Relaxed surfaces of PdTe5 (P2/m)

Miller indices refer to the conventional cell with roughly a = 5.2 Å, b = 4.2 Å, c = 8.1 Å, beta = 90.2°. A slab's termination, or an adsorbate's site, needn't be the most stable one. Unless it was free, the lattice is the bulk crystal's, which may come from another functional.

A (001) slab (2 Pd and 10 Te atoms), relaxed in RPBE:
12
Lattice="5.3255 0 0 0 8.4186 0 0 0 22.675" pbc="T T F"
Te 5.056 2.105 7.616
Te 3.973 4.307 8.972
Te 3.973 8.321 8.972
Te 1.612 2.105 10.413
Te 1.547 6.314 10.365
Pd 0 0 11.337
Pd 0 4.209 11.337
Te 3.778 2.105 12.31
Te 3.713 6.314 12.262
Te 1.353 0.098 13.703
Te 1.353 4.111 13.703
Te 0.27 6.314 15.059

A (001) slab with H added as an adsorbate (1 H, 2 Pd and 10 Te atoms), relaxed in RPBE with the first 7 atoms held:
13
Lattice="5.3255 0 0 0 8.4186 0 0 0 22.675" pbc="T T F"
Te 5.056 2.105 6.366
Te 3.973 4.307 7.722
Te 3.973 8.321 7.722
Te 1.547 6.314 9.115
Te 1.612 2.105 9.163
Pd 0 0 10.087
Pd 0 4.209 10.087
Te 3.735 6.33 10.93
Te 3.699 2.048 11.088
H 2.481 4.972 12.223
Te 1.351 0.066 12.468
Te 1.09 4 12.604
Te 0.105 6.41 13.9

A (001) slab with H added as an adsorbate (1 H, 2 Pd and 10 Te atoms), relaxed in RPBE with the first 7 atoms held:
13
Lattice="5.3255 0 0 0 8.4186 0 0 0 22.675" pbc="T T F"
Te 5.056 2.105 6.366
Te 3.973 4.307 7.722
Te 3.973 8.321 7.722
Te 1.547 6.314 9.115
Te 1.612 2.105 9.163
Pd 0 0 10.087
Pd 0 4.209 10.087
Te 3.736 2.105 11.045
Te 3.724 6.314 10.99
Te 1.339 0.163 12.483
Te 1.339 4.046 12.483
H 0.913 2.105 12.863
Te 0.146 6.314 13.857

A (001) slab (4 Pd and 20 Te atoms), relaxed in r2SCAN+rVV10:
24
Lattice="5.1561 0 0 0 8.278 0 0 0 30.3329" pbc="T T F"
Te 4.946 2.07 7.411
Te 3.86 4.198 8.815
Te 3.86 8.22 8.815
Te 1.498 6.209 10.144
Te 1.562 2.07 10.183
Pd 0.019 0.031 11.159
Pd 0.019 4.108 11.159
Te 3.589 6.209 12.033
Te 3.612 2.07 12.161
Te 1.398 0.001 13.484
Te 1.398 4.138 13.484
Te 5.047 6.209 15.073
Te 5.125 2.07 15.26
Te 3.618 4.14 16.848
Te 3.618 8.277 16.848
Te 1.404 6.209 18.172
Te 1.428 2.07 18.3
Pd 4.997 4.17 19.174
Pd 4.997 8.247 19.174
Te 3.455 6.209 20.15
Te 3.518 2.07 20.189
Te 1.156 0.059 21.518
Te 1.156 4.081 21.518
Te 0.071 6.209 22.922

A (001) slab with Te2 beyond the crystal's formula (4 Pd and 22 Te atoms), relaxed in r2SCAN+rVV10:
26
Lattice="4.139 0 0 0 10.3121 0 0 0 33.7192" pbc="T T F"
Te 0 7.568 7.957
Te 2.07 5.545 8.929
Te 0 9.039 10.308
Te 0 3.994 10.408
Te 2.07 6.974 11.746
Te 2.07 1.594 11.872
Pd 0 5.375 12.716
Pd 0 0.223 12.895
Te 2.07 3.754 13.725
Te 2.07 9.087 13.764
Te 0 6.769 15.022
Te 0 1.563 15.756
Te 2.07 5.285 16.571
Te 2.07 10.044 17.149
Te 0 3.454 17.964
Te 0 8.559 18.697
Te 2.07 1.263 19.994
Te 2.07 6.242 19.955
Pd 0 4.794 20.824
Pd 0 9.954 21.003
Te 2.07 3.422 21.848
Te 2.07 8.355 21.973
Te 0 1.023 23.312
Te 0 6.289 23.411
Te 2.07 9.783 24.79
Te 0 7.76 25.762

A (001) slab with Te3 beyond the crystal's formula (1 Pd and 8 Te atoms), relaxed in r2SCAN+rVV10:
9
Lattice="4.139 0 0 0 5.1561 0 0 0 25.6928" pbc="T T F"
Te 0 2.295 7.607
Te 2.07 0.439 8.609
Te 0 3.849 9.977
Te 2.07 1.477 11.962
Pd 0 0 12.846
Te 2.07 3.679 13.731
Te 0 1.307 15.715
Te 2.07 4.717 17.084
Te 0 2.861 18.086
